Relaxed structures from a DFT study of a Si dangling bond (backed by one Ge, one O and one Si) near the interface of HfO2/SiO2 on Si0.5Ge0.5(001) strained to Si

They can include metastable forms and reference structures, such as a clean host or a free molecule. Learned potentials proposed many of the starting structures, and made any amorphous part.

A reaction's end (Ge40H4Hf33O130Si82), relaxed in r2SCAN:
289
Lattice="10.8885 0 0 0 10.8885 0 1.0953 -0.3708 38.3968" pbc="T T T"
H 1.564 0.244 0.049
O 2.866 2.417 0.035
Si 1.386 1.714 0.05
O 8.347 8.071 0.103
Si 3.961 3.649 0.201
Si 2.005 6.994 0.235
Si 9.492 9.226 0.174
Si 7.513 1.776 0.417
Si 7.187 6.972 0.386
Si 9.146 3.592 0.454
Si 0.262 8.057 1.455
Si 8.489 -0.006 1.574
Si 5.676 2.661 1.573
Si 3.019 5.368 1.558
Ge 5.564 8.266 1.598
Ge 0.101 2.726 1.708
Si 8.315 5.377 1.702
Si 3.473 10.446 1.807
Ge 1.644 9.417 2.92
Si 4.407 1.291 3.035
Ge 1.596 4.1 3.007
Ge 4.342 6.73 3.014
Si 9.816 6.729 2.95
Ge 7.082 9.538 2.997
Ge 9.784 1.232 3.12
Ge 6.972 4.015 3.084
Si 2.967 2.652 4.342
Si 8.457 8.1 4.328
Si 8.407 2.656 4.446
Si 0.214 5.406 4.428
Si 2.972 8.084 4.413
Ge 5.675 5.411 4.511
Ge 0.332 10.771 4.454
Si 5.714 10.832 4.464
Ge 1.663 1.333 5.839
Ge 4.242 4.014 5.826
Si 9.767 4.025 5.815
Ge 1.607 6.741 5.815
Ge 7.112 6.807 5.84
Ge 9.753 9.436 5.813
Si 4.328 9.455 5.808
Ge 7.074 1.299 5.852
Si 3.005 -0.063 7.218
Si 8.446 -0.05 7.226
Si 0.22 2.665 7.216
Ge 5.67 2.676 7.229
Si 2.955 5.413 7.238
Si 8.438 5.382 7.218
Si 5.674 8.121 7.229
Ge 0.237 8.089 7.251
Si 9.766 1.301 8.616
Ge 1.605 4.036 8.611
Ge 7.049 4.055 8.637
Si 4.327 6.744 8.616
Ge 1.621 9.491 8.635
Ge 7.083 9.475 8.614
Ge 4.315 1.31 8.658
Ge 9.739 6.738 8.675
Si 11.069 -0.078 10.005
Si 8.396 2.64 10.001
Si 2.997 2.737 10.028
Si 5.65 5.393 10.031
Si 3.001 8.111 10.004
Ge 5.734 -0.035 10.058
Ge 11.129 5.376 10.083
Si 8.41 8.135 10.067
Ge 1.602 1.31 11.28
Ge 9.671 4.013 11.437
Ge 1.639 6.798 11.448
Ge 7.02 6.753 11.424
Ge 4.351 9.464 11.432
Ge 7.085 1.336 11.524
Si 4.348 4.057 11.477
Si 9.738 9.485 11.474
Si 2.982 0.031 12.682
Ge 11.091 2.586 12.732
Si 8.351 5.413 12.847
Si 3.021 5.458 12.842
Si 11.109 8.134 12.831
Si 8.386 -0.102 12.938
Si 5.673 2.692 12.907
Ge 5.713 8.124 12.931
Ge 1.593 4.027 14.034
Ge 1.664 9.559 14.069
Si 4.295 1.266 14.192
Si 9.74 6.771 14.19
Ge 9.784 1.24 14.283
Ge 7.008 4.077 14.341
Ge 4.245 6.838 14.393
Ge 7.071 9.476 14.494
Si 2.679 2.468 15.392
Si 10.946 5.175 15.375
Si 0.586 0.147 15.536
Si 8.745 2.936 15.52
Si 3.308 8.746 15.567
Si 5.102 10.39 15.551
Si 5.878 5.735 15.667
Si 8.297 7.791 15.779
O 1.611 1.354 15.94
O 9.865 4.059 15.977
O 7.098 6.731 16.1
H 0.814 5.822 16.468
O 3.12 3.277 16.733
H 5.352 -0.024 16.943
O 8.203 2.179 16.859
O 11.245 10.232 16.948
O 2.541 8.65 17.045
O 5.131 5.406 17.073
O 8.986 8.05 17.253
Si 1.331 9.336 17.907
O 6.526 3.574 18.23
Si 2.633 3.344 18.278
O 10.068 5.88 18.321
Si 7.893 2.717 18.353
O 1.111 3.949 18.393
Si 5.339 4.643 18.471
Si 9.835 7.471 18.521
O 11.278 8.201 18.571
O 9.273 3.443 18.843
O 2.712 1.859 18.886
O 3.859 4.175 18.973
Si 10.55 4.468 18.979
O 1.996 10.226 19.081
O 7.451 1.511 19.307
O 5.952 5.585 19.635
Si 2.098 0.751 19.873
O 9.037 7.734 19.939
O 0.598 1.289 20.221
O 6.684 10.083 20.315
O 10.774 4.734 20.547
Si 7.552 0.555 20.59
O 9.152 0.277 20.755
Si 6.404 5.206 21.145
O 2.962 0.603 21.223
Si 10.41 1.054 21.379
O 7.853 4.553 21.404
Si 9.226 8.008 21.534
Hf 6.014 8.823 21.653
O 5.305 4.173 21.778
O 6.4 6.684 21.837
O 10.394 8.976 21.887
O 7.107 1.22 21.984
O 3.275 5.783 21.989
Hf 9.743 4.488 22.149
O 10.046 2.439 22.22
O 4.154 8.261 22.187
O 9.35 6.602 22.395
O 7.887 8.589 22.365
O 2.865 3.169 22.502
Si 3.905 4.39 22.525
O 1.561 7.715 22.478
O 11.054 0.303 22.664
Si 3.029 7.213 22.689
O 5.407 10.307 22.91
Hf 3.165 1.065 23.133
Hf 0.705 9.259 23.442
O 11.307 4.844 23.468
Hf 7.606 6.671 23.65
O 2.595 9.979 23.619
Hf 6.593 0.88 23.872
O 4.923 1.996 23.911
O 1.597 1.843 24.062
O 6.485 5.049 24.139
O 3.852 4.631 24.18
Hf 10.444 1.569 24.281
O 8.419 2.019 24.33
O 8.875 4.9 24.27
O 5.896 7.66 24.342
O 3.365 7.242 24.366
Hf 1.855 3.859 24.499
Hf 4.449 9.228 24.453
O 11.475 7.864 24.983
Hf 10.443 6.069 25.053
O 8.745 7.496 25.101
O 10.636 10.631 25.055
O 6.223 10.185 25.23
Hf 7.516 3.646 25.329
Hf 5.052 5.967 25.298
O 3.722 0.381 25.373
O 11.006 3.108 25.578
O 1.391 5.516 25.789
O 6.595 1.711 25.877
Hf 4.556 2.245 26.046
O 2.727 3.045 26.225
O 5.601 4.056 26.246
Hf 2.165 7.356 26.333
O 3.723 8.813 26.353
O 6.702 6.325 26.633
O 3.772 6.064 26.826
O 8.602 9.815 26.844
O 9.796 6.041 26.922
Hf 6.82 -0.199 27.094
Hf 8.304 7.634 27.098
Hf 10.524 10.458 27.108
O 1.455 0.813 27.159
O 8.004 3.809 27.221
O 1.289 9.161 27.188
Hf 3.022 10.517 27.22
O 9.923 1.492 27.357
Hf 0.942 2.754 27.479
O 4.697 0.932 27.672
O 6.498 8.858 27.886
Hf 6.515 4.967 28.2
O 9.983 7.996 28.329
O 1.951 6.944 28.391
O 7.271 1.183 28.521
O 10.398 3.963 28.508
O 2.245 3.834 28.637
Hf 8.882 2.55 28.696
O 4.908 3.715 28.755
Hf 3.386 5.51 28.807
O 8.027 6.228 28.848
Hf 9.96 5.905 29.063
O 5.227 6.432 29.167
O 2.775 9.77 29.186
O 10.621 10.377 29.19
Hf 0.839 8.558 29.299
Hf 5.601 1.939 29.522
O 0.925 1.912 29.642
O 7.294 3.523 29.717
Hf 5.76 8.369 29.712
O 5.414 10.532 29.978
O 3.733 1.563 30.208
O 11.069 6.991 30.433
Hf 2.348 3.011 30.516
O 9.288 1.95 30.592
O 2.915 5.15 30.698
O 7.375 8.227 30.687
Hf 3.613 10.415 30.835
Hf 10.895 0.542 30.889
O 9.514 4.758 30.994
O 4.398 8.524 31.217
O 0.912 9.414 31.207
O 5.83 2.591 31.554
Hf 7.911 3.309 31.714
O 1.943 0.916 31.887
O 1.014 3.75 31.935
Si 10.543 4.586 32.217
Si 7.696 8.448 32.255
O 3.463 3.423 32.412
O 7.066 4.993 32.416
O 9.157 7.893 32.533
Hf 11.148 7.935 32.469
O 9.874 0.131 32.573
O 2.372 7.271 32.579
O 7.448 10.001 32.601
Si 4.814 2.662 32.833
Hf 2.481 5.241 32.76
O 7.789 1.743 32.913
O 11.211 5.869 32.924
O 3.181 9.895 33.023
O 6.482 7.65 33.079
Si 8.4 0.288 33.212
O 4.254 1.164 33.179
Si 2.732 0.54 33.285
O 9.653 3.69 33.286
O 4.7 6.004 33.25
Hf 4.031 8.008 33.289
Si 6.346 6.001 33.419
O 5.436 3.363 34.17
O 11.179 8.749 34.279
O 1.873 0.894 34.569
O 2.438 5.228 34.72
O 8.277 0.1 34.834
Si 9.899 3.531 34.945
O 7.112 5.921 34.859
O 3.385 7.65 35.143
O 11.46 3.064 35.16
O 8.761 2.557 35.511
O 9.56 4.984 35.533
Si 1.88 2.154 35.603
O 3.462 2.597 35.589
O 9.223 7.529 35.6
Si 5.097 2.793 35.681
Si 10.743 8.151 35.708
Si 7.807 1.27 35.841
O 6.19 1.569 35.781
Si 8.43 6.129 35.802
Si 2.425 6.467 35.756
O 11.794 6.965 36.037
O 5.386 3.688 37.015
O 10.845 9.2 36.978
O 1.608 1.654 37.096
O 2.859 5.87 37.206
O 8.169 0.829 37.342
O 7.859 6.003 37.319
H 10.692 3.635 37.504
O 4.072 7.867 38.245
Si 5.264 9.036 38.231

A reaction's end (Ge40H4Hf33O130Si82), relaxed in r2SCAN:
289
Lattice="10.8885 0 0 0 10.8885 0 1.0953 -0.3708 38.3968" pbc="T T T"
O 2.889 2.607 0.064
O 8.301 8.11 0.056
Si 9.462 9.239 0.143
Si 1.552 1.678 0.235
Si 4.005 3.803 0.181
Si 1.942 6.985 0.221
Si 7.53 1.799 0.418
Si 9.147 3.623 0.438
Si 7.17 6.98 0.36
Si 2.713 10.67 1.138
Si 0.185 8.044 1.438
Ge 5.507 8.307 1.408
Si 5.71 2.787 1.525
Si 8.488 0.025 1.571
Si 3.024 5.456 1.578
Ge 0.093 2.777 1.684
Si 8.306 5.415 1.671
H 3.407 0.82 2.191
Ge 1.535 9.47 2.845
Ge 6.99 9.566 2.89
Ge 1.557 4.187 2.987
Si 9.746 6.771 2.953
Ge 4.344 6.86 2.969
Ge 9.753 1.31 3.107
Si 4.473 1.583 3.117
Ge 6.961 4.105 3.091
Si 2.938 8.206 4.324
Si 8.375 8.176 4.285
Si 5.649 -0.012 4.387
Si 8.377 2.728 4.431
Si 2.917 2.803 4.382
Si 0.174 5.484 4.417
Ge 0.281 10.829 4.419
Ge 5.636 5.515 4.479
Ge 1.624 1.388 5.811
Ge 7.014 1.361 5.794
Ge 4.223 4.141 5.841
Si 9.735 4.094 5.804
Ge 1.584 6.851 5.754
Ge 7.075 6.881 5.827
Si 4.267 9.539 5.774
Ge 9.689 9.505 5.774
Si 2.964 0.011 7.203
Si 8.386 0.019 7.189
Ge 5.631 2.742 7.2
Si 11.073 2.726 7.193
Si 2.907 5.529 7.221
Si 8.402 5.452 7.201
Si 5.624 8.199 7.194
Ge 11.081 8.165 7.206
Ge 4.278 1.383 8.639
Si 9.716 1.367 8.585
Ge 1.567 4.113 8.577
Ge 7.013 4.118 8.615
Si 4.287 6.833 8.603
Ge 9.71 6.809 8.649
Ge 7.034 9.544 8.588
Ge 1.574 9.557 8.609
Ge 5.693 0.03 10.041
Si 11.02 -0.013 9.978
Si 8.359 2.704 9.982
Si 2.958 2.814 10
Si 5.609 5.46 10.004
Si 2.957 8.186 9.991
Si 8.37 8.202 10.037
Ge 11.091 5.441 10.061
Ge 1.562 1.378 11.247
Ge 9.638 4.075 11.419
Ge 6.986 6.814 11.399
Ge 1.602 6.858 11.431
Ge 4.313 9.528 11.42
Ge 7.049 1.397 11.506
Si 4.311 4.123 11.456
Si 9.697 9.546 11.451
Si 2.939 0.097 12.657
Ge 11.058 2.646 12.715
Si 2.984 5.516 12.827
Si 8.315 5.472 12.828
Si 11.067 8.192 12.81
Si 8.349 -0.045 12.921
Si 5.635 2.752 12.885
Ge 5.68 8.178 12.916
Ge 1.563 4.08 14.025
Ge 1.628 9.614 14.043
Si 4.257 1.321 14.167
Si 9.706 6.825 14.174
Ge 9.755 1.292 14.264
Ge 6.977 4.127 14.322
Ge 4.217 6.884 14.382
Ge 7.041 9.528 14.484
Si 2.649 2.515 15.38
Si 10.909 5.225 15.361
Si 0.554 0.193 15.522
Si 8.712 2.981 15.505
Si 3.275 8.795 15.537
Si 5.064 10.444 15.526
Si 5.849 5.775 15.66
Si 8.268 7.836 15.774
O 1.577 1.402 15.925
O 9.827 4.11 15.96
O 7.061 6.784 16.083
H 0.773 5.873 16.456
O 3.103 3.305 16.727
O 8.175 2.214 16.84
H 5.303 0.036 16.918
O 11.216 10.273 16.932
O 2.505 8.684 17.011
O 5.131 5.423 17.076
O 8.958 8.067 17.254
Si 1.303 9.369 17.885
O 6.497 3.564 18.245
Si 7.878 2.725 18.348
Si 2.617 3.368 18.273
O 10.058 5.902 18.326
O 1.093 3.969 18.38
Si 5.328 4.655 18.474
Si 9.816 7.492 18.519
O 11.253 8.236 18.554
O 9.255 3.462 18.826
O 2.7 1.885 18.887
O 3.84 4.202 18.968
Si 10.534 4.483 18.974
O 1.986 10.251 19.055
O 7.469 1.503 19.297
O 5.951 5.587 19.64
Si 2.095 0.764 19.866
O 9.027 7.744 19.944
O 0.595 1.291 20.227
O 6.69 10.075 20.312
O 10.766 4.727 20.544
Si 7.557 0.549 20.586
O 9.155 0.264 20.762
Si 6.413 5.192 21.146
O 2.965 0.596 21.21
Si 10.413 1.04 21.386
O 7.86 4.534 21.398
Si 9.225 7.995 21.541
Hf 6.025 8.806 21.647
O 5.314 4.155 21.775
O 6.413 6.665 21.846
O 10.401 8.953 21.897
O 7.104 1.213 21.979
O 3.284 5.76 21.99
O 10.053 2.422 22.231
Hf 9.748 4.47 22.154
O 4.172 8.235 22.202
O 9.348 6.584 22.394
O 7.89 8.578 22.376
O 2.877 3.147 22.503
Si 3.916 4.369 22.526
O 1.576 7.695 22.477
O 11.061 0.281 22.666
Si 3.042 7.188 22.695
O 5.417 10.283 22.908
Hf 3.176 1.038 23.126
Hf 0.717 9.234 23.447
O 11.319 4.819 23.471
O 2.607 9.957 23.615
Hf 7.614 6.645 23.661
Hf 6.605 0.854 23.87
O 4.931 1.964 23.917
O 1.611 1.814 24.061
O 6.499 5.017 24.144
O 3.865 4.608 24.181
Hf 10.457 1.54 24.289
O 8.432 1.986 24.335
O 8.887 4.87 24.273
O 3.375 7.214 24.37
O 5.909 7.625 24.364
Hf 1.871 3.83 24.501
Hf 4.462 9.199 24.456
O 11.488 7.829 24.984
Hf 10.456 6.034 25.063
O 8.76 7.458 25.115
O 10.657 10.601 25.06
O 6.244 10.152 25.224
Hf 7.529 3.612 25.339
Hf 5.068 5.931 25.308
O 3.74 0.34 25.383
O 11.022 3.077 25.584
O 1.406 5.482 25.794
O 6.607 1.675 25.878
Hf 4.569 2.202 26.055
O 2.742 3.01 26.224
O 5.614 4.016 26.253
Hf 2.181 7.319 26.335
O 3.741 8.775 26.357
O 6.725 6.274 26.647
O 3.786 6.027 26.83
O 9.814 5.994 26.935
O 8.625 9.77 26.851
Hf 6.839 -0.247 27.091
Hf 8.322 7.588 27.112
Hf 10.544 10.419 27.115
O 1.478 0.774 27.171
O 8.021 3.758 27.231
O 1.304 9.119 27.194
Hf 3.043 10.474 27.233
O 9.946 1.452 27.358
Hf 0.961 2.713 27.482
O 4.717 0.884 27.68
O 6.519 8.813 27.89
Hf 6.533 4.915 28.215
O 9.996 7.945 28.346
O 1.968 6.902 28.394
O 7.291 1.131 28.522
O 10.414 3.913 28.525
O 2.265 3.787 28.64
Hf 8.9 2.495 28.704
O 4.929 3.659 28.769
Hf 3.401 5.469 28.812
O 8.045 6.173 28.871
Hf 9.977 5.853 29.078
O 5.246 6.382 29.172
O 2.796 9.717 29.194
O 10.643 10.332 29.198
Hf 0.857 8.51 29.304
Hf 5.622 1.878 29.533
O 0.948 1.863 29.665
O 7.319 3.468 29.729
Hf 5.786 8.321 29.722
O 5.433 10.479 29.988
O 3.753 1.503 30.22
O 11.092 6.935 30.438
Hf 2.379 2.965 30.52
O 9.304 1.883 30.598
O 2.931 5.109 30.698
O 7.4 8.191 30.699
Hf 3.631 10.355 30.849
Hf 10.921 0.488 30.907
O 9.552 4.674 31.046
O 4.427 8.467 31.225
O 0.939 9.359 31.212
O 5.867 2.51 31.567
Hf 7.947 3.244 31.722
O 1.968 0.852 31.918
O 1.068 3.689 31.96
Si 10.591 4.507 32.263
Si 7.728 8.396 32.268
O 3.514 3.377 32.393
O 7.092 4.924 32.41
O 9.191 7.838 32.531
Hf 11.182 7.87 32.471
O 9.901 0.087 32.596
O 2.411 7.214 32.588
O 7.481 9.946 32.632
Si 4.845 2.601 32.84
Hf 2.528 5.185 32.77
O 7.822 1.697 32.943
O 11.25 5.812 32.936
O 3.225 9.833 33.031
O 6.518 7.586 33.087
Si 8.428 0.24 33.241
O 4.276 1.114 33.206
Si 2.763 0.473 33.311
O 4.737 5.941 33.265
Hf 4.068 7.949 33.308
O 9.76 3.588 33.354
Si 6.387 5.935 33.422
O 5.442 3.316 34.181
O 11.211 8.707 34.268
O 1.924 0.785 34.617
O 2.436 5.16 34.729
O 7.183 5.834 34.843
O 8.289 0.062 34.864
Si 9.977 3.439 35.019
O 3.414 7.566 35.151
O 11.503 2.891 35.354
O 8.784 2.514 35.558
O 9.646 4.917 35.559
O 9.262 7.465 35.577
Si 1.947 1.97 35.733
O 3.488 2.53 35.657
Si 5.116 2.777 35.703
Si 10.767 8.118 35.696
O 6.207 1.558 35.826
Si 8.493 6.054 35.795
Si 2.434 6.4 35.764
Si 7.818 1.236 35.868
O 11.82 6.942 36.049
O 10.847 9.191 36.948
O 5.427 3.753 36.978
O 1.824 1.293 37.197
O 2.833 5.791 37.222
O 7.905 5.94 37.303
O 8.165 0.795 37.374
H 10.714 3.673 37.501
Si 5.206 9.011 38.059
O 3.939 7.885 38.172

A reaction's end (Ge40H4Hf33O130Si82), relaxed in r2SCAN:
289
Lattice="10.8885 0 0 0 10.8885 0 1.0953 -0.3708 38.3968" pbc="T T T"
O 2.821 2.778 0.023
O 8.082 8.219 0.127
Si 4.015 3.879 0.165
Si 1.932 7.078 0.23
Si 9.363 9.254 0.165
Si 1.616 1.71 0.291
Si 7.303 6.816 0.277
Si 7.474 1.833 0.433
Si 9.133 3.616 0.443
H 5.911 7.19 0.772
Si 0.142 8.102 1.436
Si 2.888 0.044 1.46
Si 5.62 2.76 1.543
Si 8.458 0.078 1.587
Si 3.009 5.532 1.575
Ge 0.083 2.791 1.676
Si 8.352 5.388 1.738
Ge 5.215 8.665 1.687
Si 4.218 1.389 2.908
Ge 1.499 9.555 2.854
Ge 1.54 4.223 2.977
Si 9.75 6.814 2.979
Ge 7.01 9.648 2.971
Ge 9.724 1.361 3.125
Ge 6.878 4.112 3.07
Ge 4.25 6.902 3.06
Si 2.896 2.768 4.305
Si 8.349 8.182 4.319
Ge 0.226 -0.025 4.448
Si 5.549 0.065 4.37
Si 8.317 2.768 4.431
Si 0.155 5.502 4.43
Si 2.834 8.261 4.382
Ge 5.599 5.533 4.496
Ge 1.587 1.434 5.804
Ge 6.95 1.391 5.785
Ge 4.159 4.123 5.801
Si 9.691 4.12 5.804
Ge 1.526 6.867 5.796
Ge 7.031 6.898 5.847
Ge 9.645 9.534 5.798
Si 4.228 9.577 5.782
Si 2.921 0.05 7.204
Si 8.324 0.05 7.187
Ge 5.584 2.774 7.198
Si 11.031 2.751 7.193
Si 2.874 5.526 7.212
Si 8.368 5.475 7.212
Si 5.576 8.226 7.2
Ge 11.029 8.191 7.235
Ge 4.238 1.412 8.643
Si 9.672 1.388 8.579
Ge 1.525 4.135 8.581
Ge 6.972 4.14 8.617
Si 4.246 6.842 8.597
Ge 1.538 9.588 8.613
Ge 6.988 9.569 8.594
Ge 9.662 6.831 8.669
Si 10.978 0.012 9.978
Ge 5.649 0.055 10.046
Si 8.319 2.725 9.982
Si 2.917 2.837 10.005
Si 5.572 5.483 10.007
Si 2.918 8.202 9.985
Si 8.323 8.228 10.047
Ge 11.056 5.463 10.068
Ge 1.523 1.398 11.248
Ge 9.602 4.092 11.42
Ge 6.946 6.835 11.406
Ge 1.568 6.881 11.435
Ge 4.276 9.543 11.419
Ge 7.013 1.417 11.508
Si 4.274 4.144 11.457
Si 9.659 9.569 11.455
Si 2.901 0.112 12.653
Ge 11.025 2.666 12.718
Si 2.951 5.538 12.831
Si 8.28 5.491 12.828
Si 11.032 8.215 12.811
Si 8.315 -0.023 12.926
Si 5.6 2.773 12.885
Ge 5.644 8.199 12.923
Ge 1.532 4.098 14.028
Ge 1.596 9.632 14.047
Si 4.224 1.335 14.161
Si 9.674 6.843 14.172
Ge 9.727 1.309 14.267
Ge 6.947 4.143 14.322
Ge 4.187 6.898 14.389
Ge 7.012 9.548 14.49
Si 2.622 2.531 15.379
Si 10.879 5.246 15.36
Si 0.527 0.212 15.529
Si 8.684 3 15.503
Si 3.247 8.81 15.535
Si 5.032 10.463 15.526
Si 5.824 5.789 15.663
Si 8.242 7.852 15.777
O 1.548 1.424 15.931
O 9.796 4.132 15.961
O 7.032 6.803 16.086
H 0.742 5.897 16.454
O 3.094 3.315 16.724
O 8.152 2.229 16.839
H 5.265 0.06 16.917
O 11.195 10.292 16.941
O 2.479 8.694 17.009
O 5.121 5.427 17.083
O 8.937 8.072 17.258
Si 1.283 9.382 17.885
Si 2.609 3.375 18.27
O 6.483 3.565 18.267
O 10.047 5.908 18.331
Si 7.868 2.73 18.351
O 1.084 3.973 18.373
Si 5.317 4.661 18.481
Si 9.801 7.498 18.52
O 11.233 8.249 18.556
O 9.248 3.466 18.826
O 2.697 1.89 18.881
O 3.828 4.209 18.972
Si 10.527 4.487 18.971
O 1.976 10.256 19.056
O 7.473 1.5 19.295
O 5.944 5.596 19.646
Si 2.096 0.769 19.862
O 9.016 7.745 19.949
O 0.6 1.301 20.232
O 6.701 10.071 20.311
O 10.768 4.725 20.541
Si 7.565 0.546 20.583
O 9.163 0.262 20.76
Si 6.422 5.191 21.144
O 2.972 0.596 21.203
Si 10.419 1.039 21.388
O 7.87 4.532 21.391
Si 9.23 7.993 21.545
Hf 6.038 8.8 21.644
O 5.327 4.149 21.774
O 6.427 6.662 21.85
O 10.412 8.945 21.896
O 7.114 1.21 21.977
O 3.297 5.754 21.99
O 10.06 2.419 22.236
Hf 9.756 4.466 22.152
O 4.187 8.229 22.209
O 9.356 6.58 22.396
O 7.899 8.577 22.384
O 2.89 3.141 22.502
Si 3.93 4.363 22.525
O 1.589 7.689 22.476
O 11.066 0.275 22.665
Si 3.054 7.181 22.696
O 5.426 10.278 22.905
Hf 3.191 1.03 23.119
Hf 0.729 9.228 23.445
O 11.333 4.811 23.468
O 2.62 9.952 23.611
Hf 7.625 6.638 23.664
Hf 6.618 0.845 23.866
O 4.944 1.956 23.917
O 1.627 1.804 24.057
O 6.513 5.006 24.143
O 3.88 4.6 24.18
Hf 10.472 1.531 24.29
O 8.447 1.975 24.336
O 8.901 4.862 24.273
O 3.387 7.205 24.372
O 5.921 7.615 24.371
Hf 1.885 3.82 24.496
Hf 4.476 9.19 24.454
O 11.505 7.822 24.983
Hf 10.474 6.026 25.059
O 8.778 7.45 25.115
O 10.678 10.591 25.06
O 6.264 10.139 25.217
Hf 7.544 3.602 25.335
Hf 5.083 5.919 25.31
O 3.759 0.326 25.384
O 11.042 3.068 25.583
O 1.424 5.473 25.79
O 6.622 1.663 25.876
Hf 4.586 2.189 26.053
O 2.759 3 26.22
O 5.63 4.004 26.254
Hf 2.198 7.309 26.333
O 3.759 8.763 26.357
O 6.748 6.257 26.645
O 3.803 6.018 26.832
O 8.647 9.758 26.849
O 9.835 5.984 26.933
Hf 6.86 -0.261 27.084
Hf 8.343 7.575 27.11
Hf 10.566 10.406 27.114
O 1.501 0.763 27.171
O 8.042 3.744 27.227
O 1.324 9.107 27.195
Hf 3.063 10.461 27.234
O 9.971 1.44 27.351
Hf 0.986 2.703 27.479
O 4.738 0.87 27.679
O 6.543 8.796 27.881
Hf 6.554 4.899 28.214
O 10.016 7.933 28.347
O 1.986 6.891 28.395
O 7.315 1.115 28.514
O 10.437 3.898 28.52
O 2.288 3.782 28.638
Hf 8.924 2.481 28.695
O 4.95 3.643 28.772
Hf 3.421 5.464 28.815
O 8.067 6.157 28.871
Hf 10 5.839 29.074
O 5.273 6.368 29.167
O 2.812 9.705 29.196
O 10.668 10.322 29.199
Hf 0.876 8.498 29.305
Hf 5.649 1.864 29.527
O 0.981 1.85 29.671
O 7.344 3.448 29.722
Hf 5.823 8.304 29.715
O 5.464 10.456 29.981
O 3.782 1.481 30.22
O 11.113 6.921 30.439
Hf 2.419 2.952 30.513
O 9.328 1.863 30.589
O 2.966 5.1 30.703
O 7.438 8.182 30.697
Hf 3.663 10.337 30.844
Hf 10.952 0.475 30.911
O 9.583 4.651 31.038
O 4.453 8.439 31.206
O 0.956 9.341 31.216
O 5.895 2.49 31.559
Hf 7.98 3.212 31.711
O 1.998 0.831 31.932
O 1.112 3.672 31.948
Si 10.628 4.476 32.247
Si 7.761 8.374 32.268
O 3.546 3.358 32.391
O 7.124 4.902 32.381
O 9.22 7.809 32.537
Hf 11.212 7.845 32.471
O 9.924 0.078 32.597
O 2.438 7.192 32.589
O 7.511 9.919 32.649
Si 4.879 2.583 32.838
Hf 2.559 5.162 32.779
O 7.835 1.674 32.941
O 11.276 5.782 32.931
O 3.274 9.812 33.013
O 6.547 7.557 33.077
Si 8.451 0.223 33.246
O 4.314 1.097 33.209
Si 2.805 0.447 33.316
O 9.82 3.508 33.318
O 4.77 5.914 33.26
Hf 4.108 7.926 33.284
Si 6.42 5.903 33.4
O 5.475 3.312 34.171
O 11.233 8.711 34.264
O 1.99 0.722 34.645
O 2.469 5.177 34.742
O 7.245 5.79 34.808
O 8.315 0.058 34.872
Si 10.051 3.379 34.984
O 3.462 7.583 35.136
O 11.559 2.819 35.364
O 9.766 4.894 35.446
O 8.828 2.511 35.549
O 9.3 7.431 35.549
O 3.529 2.511 35.65
Si 5.151 2.79 35.702
Si 8.589 5.988 35.706
Si 10.787 8.12 35.69
O 6.244 1.574 35.832
Si 2.009 1.906 35.765
Si 2.478 6.429 35.764
Si 7.851 1.24 35.87
O 11.865 6.974 36.057
O 5.463 3.795 36.954
O 10.771 9.161 36.967
O 1.909 1.224 37.23
O 8.082 5.788 37.233
O 2.889 5.862 37.234
O 8.191 0.803 37.376
H 10.654 3.712 37.503
O 3.898 8.008 38.195
Si 5.098 9.181 38.203
